Relaxed crystal structures

Ti3Ni (Pm-3n), relaxed in r2SCAN:
{"group": "Pm-3n", "cell": {"a": 4.926}, "sites": [["Ti", "6c", 0.25, 0, 0.5], ["Ni", "2a", 0, 0, 0]]}

NiSi3 (R-3m), relaxed in r2SCAN:
{"group": "R-3m", "cell": {"a": 3.834, "c": 29.718}, "sites": [["Si", "6c", 0, 0, 0.0742], ["Si", "6c", 0, 0, 0.1534], ["Si", "6c", 0, 0, 0.3643], ["Ni", "6c", 0, 0, 0.2866]]}

Ti3Ni (P42/nbc), relaxed in r2SCAN:
{"group": "P4_2/nbc", "origin": 2, "cell": {"a": 9.759, "c": 5.177}, "sites": [["Ti", "8h", 0.6017, 0.25, 0], ["Ti", "8j", 0.0391, 0.0391, 0.25], ["Ti", "8j", 0.6547, 0.6547, 0.25], ["Ni", "8i", 0.5436, 0.25, 0.5]]}

NiBe3 (Immm), relaxed in r2SCAN:
{"group": "Immm", "cell": {"a": 2.834, "b": 3.389, "c": 6.928}, "sites": [["Ni", "2a", 0, 0, 0], ["Be", "2c", 0.5, 0.5, 0], ["Be", "4j", 0.5, 0, 0.2506]]}

Zr3Ni (Pnma), relaxed in r2SCAN:
{"group": "Pnma", "cell": {"a": 6.046, "b": 9.216, "c": 5.786}, "sites": [["Zr", "4c", 0.0346, 0.25, 0.1656], ["Zr", "8d", 0.2003, 0.0566, 0.6392], ["Ni", "4c", 0.3859, 0.25, 0.894]]}

Zr3Ni (Cmcm), relaxed in revTPSS:
{"group": "Cmcm", "cell": {"a": 3.223, "b": 10.608, "c": 9.087}, "sites": [["Zr", "4c", 0, 0.4203, 0.25], ["Zr", "8f", 0, 0.1338, 0.0505], ["Ni", "4c", 0, 0.724, 0.25]]}

Zr3Ni (I-42m), relaxed in r2SCAN:
{"group": "I-42m", "cell": {"a": 10.62, "c": 5.576}, "sites": [["Zr", "8f", 0.3599, 0, 0], ["Zr", "8i", 0.0965, 0.0965, 0.2353], ["Zr", "8i", 0.2972, 0.2972, 0.2455], ["Ni", "8g", 0.2928, 0, 0.5]]}

Zr3Ni (Cmcm), relaxed in r2SCAN:
{"group": "Cmcm", "cell": {"a": 3.311, "b": 22.28, "c": 4.343}, "sites": [["Zr", "4c", 0, 0.0613, 0.25], ["Zr", "4c", 0, 0.3557, 0.25], ["Zr", "4c", 0, 0.2126, 0.25], ["Ni", "4c", 0, 0.4711, 0.25]]}
